Relaxed structures: Fm-3m Mg2Ge(111) on P4mm BaTiO3(210)

4 cells of Mg2Ge(111) on 2 of BaTiO3(210), with [1-21] along [001]; the film is strained by +4.0% and −0.9% in the plane and −0.5% along its normal. The learned potential PET-MAD placed the film on the substrate, for up to three pairs of terminations. DFT then relaxed up to 6 Å on each side of the interface, with the rest of the substrate held and the rest of the film rigid, and the same atoms of each slab alone.

The strained slab of Fm-3m Mg2Ge(111) alone (28 Ge and 56 Mg atoms), relaxed in r2SCAN+rVV10:
84
Lattice="8.0758 0 0 0 8.891 0 0 0 38.4" pbc="T T F"
Mg 4.159 1.498 7.547
Mg 0.121 3.72 7.547
Mg 4.159 5.944 7.546
Mg 0.121 8.166 7.548
Ge 6.847 1.496 8.216
Ge 2.809 3.719 8.215
Ge 6.847 5.942 8.215
Ge 2.81 8.164 8.215
Mg 1.478 1.497 9.21
Mg 5.516 3.721 9.21
Mg 1.479 5.943 9.21
Mg 5.516 8.165 9.21
Mg 6.881 1.498 10.999
Mg 2.845 3.721 10.999
Mg 6.883 5.944 10.999
Mg 2.844 8.167 10.999
Ge 1.496 1.499 11.934
Ge 5.534 3.722 11.934
Ge 1.496 5.944 11.934
Ge 5.534 8.167 11.934
Mg 4.184 1.499 12.823
Mg 0.146 3.722 12.823
Mg 4.184 5.944 12.823
Mg 0.146 8.167 12.823
Mg 1.502 1.498 14.652
Mg 5.54 3.72 14.652
Mg 1.502 5.943 14.652
Mg 5.54 8.166 14.652
Ge 4.189 1.499 15.559
Ge 0.151 3.722 15.559
Ge 4.189 5.944 15.559
Ge 0.151 8.167 15.559
Mg 6.876 1.499 16.466
Mg 2.838 3.722 16.466
Mg 6.876 5.944 16.466
Mg 2.838 8.167 16.466
Mg 4.194 1.498 18.295
Mg 0.156 3.72 18.295
Mg 4.194 5.943 18.295
Mg 0.156 8.166 18.295
Ge 6.881 1.499 19.202
Ge 2.843 3.722 19.202
Ge 6.881 5.944 19.202
Ge 2.843 8.167 19.202
Mg 1.492 1.499 20.11
Mg 5.53 3.722 20.11
Mg 1.492 5.944 20.11
Mg 5.53 8.167 20.11
Mg 6.886 1.498 21.938
Mg 2.848 3.72 21.938
Mg 6.886 5.943 21.938
Mg 2.848 8.166 21.938
Ge 1.498 1.499 22.845
Ge 5.535 3.722 22.845
Ge 1.498 5.944 22.845
Ge 5.535 8.167 22.845
Mg 4.184 1.499 23.753
Mg 0.146 3.722 23.753
Mg 4.184 5.944 23.753
Mg 0.146 8.167 23.753
Mg 1.502 1.498 25.581
Mg 5.54 3.72 25.581
Mg 1.502 5.943 25.581
Mg 5.54 8.166 25.581
Ge 4.189 1.499 26.47
Ge 0.151 3.721 26.47
Ge 4.189 5.944 26.47
Ge 0.151 8.167 26.47
Mg 6.88 1.498 27.405
Mg 2.842 3.72 27.405
Mg 6.88 5.943 27.405
Mg 2.842 8.166 27.405
Mg 4.21 1.495 29.196
Mg 0.172 3.718 29.196
Mg 4.21 5.94 29.196
Mg 0.172 8.163 29.196
Ge 6.909 1.494 30.19
Ge 2.87 3.717 30.19
Ge 6.909 5.939 30.19
Ge 2.87 8.162 30.19
Mg 1.522 1.495 30.854
Mg 5.56 3.718 30.854
Mg 1.522 5.94 30.854
Mg 5.56 8.163 30.854

The interface (22 Ba, 28 Ge, 56 Mg, 66 O and 22 Ti atoms), relaxed in r2SCAN+rVV10:
194
Lattice="8.0758 0 0 0 8.891 0 0 0 57.6" pbc="T T F"
O 3.878 2.6 6.54
O 7.916 2.6 6.54
Ti 2.057 2.871 6.972
Ti 6.095 2.871 6.972
O 1.995 7.292 6.984
O 6.033 7.292 6.984
Ba 4.03 8.812 7.621
Ba 8.068 8.812 7.621
O 1.975 4.438 7.719
O 6.013 4.438 7.719
O 1.952 1.781 8.374
O 5.99 1.781 8.374
Ti 2.083 6.333 8.428
Ti 6.121 6.333 8.428
O 3.945 6.262 8.654
O 7.983 6.262 8.654
O 1.95 8.058 9.531
O 5.988 8.058 9.531
Ba 0.004 3.646 9.561
Ba 4.042 3.646 9.561
O 3.93 0.906 10.324
O 7.968 0.906 10.324
Ti 2.094 0.82 10.462
Ti 6.132 0.82 10.462
O 1.968 5.273 10.475
O 6.005 5.273 10.475
O 1.96 2.625 11.247
O 5.998 2.625 11.247
Ba 0.011 7.054 11.243
Ba 4.049 7.054 11.243
O 1.974 0 12.175
O 6.012 0 12.175
Ti 2.087 4.446 12.175
O 3.953 4.446 12.175
Ti 6.125 4.446 12.175
O 7.991 4.446 12.175
Ba 0.013 1.778 13.064
Ba 4.051 1.778 13.064
O 1.974 6.224 13.064
O 6.012 6.224 13.064
O 1.974 3.556 13.953
O 6.012 3.556 13.953
Ti 2.087 8.002 13.953
O 3.953 8.002 13.953
Ti 6.125 8.002 13.953
O 7.991 8.002 13.953
O 1.974 0.889 14.842
O 6.012 0.889 14.842
Ba 0.013 5.335 14.842
Ba 4.051 5.335 14.842
Ti 2.087 2.667 15.732
O 3.953 2.667 15.732
Ti 6.125 2.667 15.732
O 7.991 2.667 15.732
O 1.974 7.113 15.732
O 6.012 7.113 15.732
Ba 0.013 0 16.621
Ba 4.051 0 16.621
O 1.974 4.446 16.621
O 6.012 4.446 16.621
O 1.974 1.778 17.51
O 6.012 1.778 17.51
Ti 2.087 6.224 17.51
O 3.953 6.224 17.51
Ti 6.125 6.224 17.51
O 7.991 6.224 17.51
Ba 0.013 3.556 18.399
Ba 4.051 3.556 18.399
O 1.974 8.002 18.399
O 6.012 8.002 18.399
Ti 2.087 0.889 19.288
O 3.953 0.889 19.288
Ti 6.125 0.889 19.288
O 7.991 0.889 19.288
O 1.974 5.335 19.288
O 6.012 5.335 19.288
O 1.97 2.689 20.175
O 6.009 2.674 20.208
Ba 0.022 7.134 20.188
Ba 4.038 7.137 20.188
O 1.967 0.036 21.042
Ti 2.098 4.485 21.014
Ti 6.13 4.47 21.006
O 3.953 4.451 21.095
O 7.974 4.459 21.092
O 6.013 8.884 21.132
Ba 0.027 1.733 21.927
Ba 4.026 1.742 21.928
O 1.967 6.192 21.949
O 5.983 6.205 22.015
O 1.956 3.53 22.825
O 6.02 3.56 22.877
Ti 6.086 7.937 22.856
Ti 2.079 7.97 22.93
O 3.981 7.985 22.877
O 7.952 7.956 22.872
O 1.932 0.831 23.844
Ba 0.048 5.325 23.829
Ba 3.985 5.32 23.825
O 6 0.809 23.92
Ti 6.136 2.682 24.448
O 3.916 2.527 24.542
Ti 2.076 2.76 24.485
O 1.97 7.148 24.527
O 7.982 2.531 24.608
O 5.993 7.016 24.814
O 1.938 4.277 25.466
Ba 0.011 8.743 25.475
Ba 4.022 8.877 25.484
O 5.885 4.02 25.735
Mg 5.928 5.901 26.481
Mg 1.978 4.947 27.305
Mg 6.097 3.099 27.57
Ge 3.288 7.274 28.332
Ge 3.454 2.899 28.443
Mg 2.053 0.741 28.47
Ge 7.445 0.88 28.498
Ge 7.431 5.212 28.485
Mg 4.917 0.555 29.301
Mg 0.492 7.355 29.305
Mg 0.669 3.109 29.417
Mg 4.706 5.22 29.384
Mg 3.29 7.388 31.127
Mg 7.395 0.803 31.209
Mg 3.39 2.909 31.166
Mg 7.353 5.225 31.229
Ge 4.686 0.707 32.116
Ge 4.675 5.191 32.128
Ge 0.643 7.44 32.115
Ge 0.656 3.004 32.153
Mg 1.995 0.752 33.028
Mg 6.033 2.975 33.028
Mg 1.995 5.198 33.028
Mg 6.033 7.421 33.028
Mg 4.678 0.751 34.857
Mg 0.64 2.974 34.857
Mg 4.678 5.197 34.857
Mg 0.64 7.42 34.857
Ge 1.99 0.752 35.763
Ge 6.028 2.975 35.763
Ge 1.99 5.198 35.763
Ge 6.028 7.421 35.763
Mg 7.379 0.752 36.671
Mg 3.341 2.975 36.671
Mg 7.379 5.198 36.671
Mg 3.341 7.421 36.671
Mg 1.986 0.751 38.5
Mg 6.024 2.974 38.5
Mg 1.986 5.197 38.5
Mg 6.024 7.42 38.5
Ge 7.374 0.752 39.407
Ge 3.336 2.975 39.407
Ge 7.374 5.198 39.407
Ge 3.336 7.421 39.407
Mg 4.687 0.752 40.314
Mg 0.649 2.975 40.314
Mg 4.687 5.198 40.314
Mg 0.649 7.421 40.314
Mg 7.369 0.751 42.143
Mg 3.332 2.974 42.143
Mg 7.369 5.197 42.143
Mg 3.332 7.42 42.143
Ge 4.682 0.752 43.05
Ge 0.644 2.975 43.05
Ge 4.682 5.198 43.05
Ge 0.644 7.421 43.05
Mg 1.995 0.752 43.957
Mg 6.033 2.975 43.957
Mg 1.995 5.198 43.957
Mg 6.033 7.421 43.957
Mg 4.678 0.751 45.786
Mg 0.64 2.974 45.786
Mg 4.678 5.197 45.786
Mg 0.64 7.42 45.786
Ge 1.991 0.752 46.675
Ge 6.029 2.975 46.675
Ge 1.991 5.198 46.675
Ge 6.029 7.421 46.675
Mg 7.375 0.751 47.609
Mg 3.337 2.974 47.609
Mg 7.375 5.197 47.609
Mg 3.337 7.42 47.609
Mg 1.97 0.748 49.401
Mg 6.008 2.971 49.401
Mg 1.97 5.194 49.401
Mg 6.008 7.417 49.401
Ge 7.347 0.748 50.395
Ge 3.309 2.97 50.395
Ge 7.347 5.193 50.395
Ge 3.309 7.416 50.395
Mg 4.657 0.748 51.059
Mg 0.619 2.971 51.059
Mg 4.657 5.194 51.059
Mg 0.619 7.417 51.059
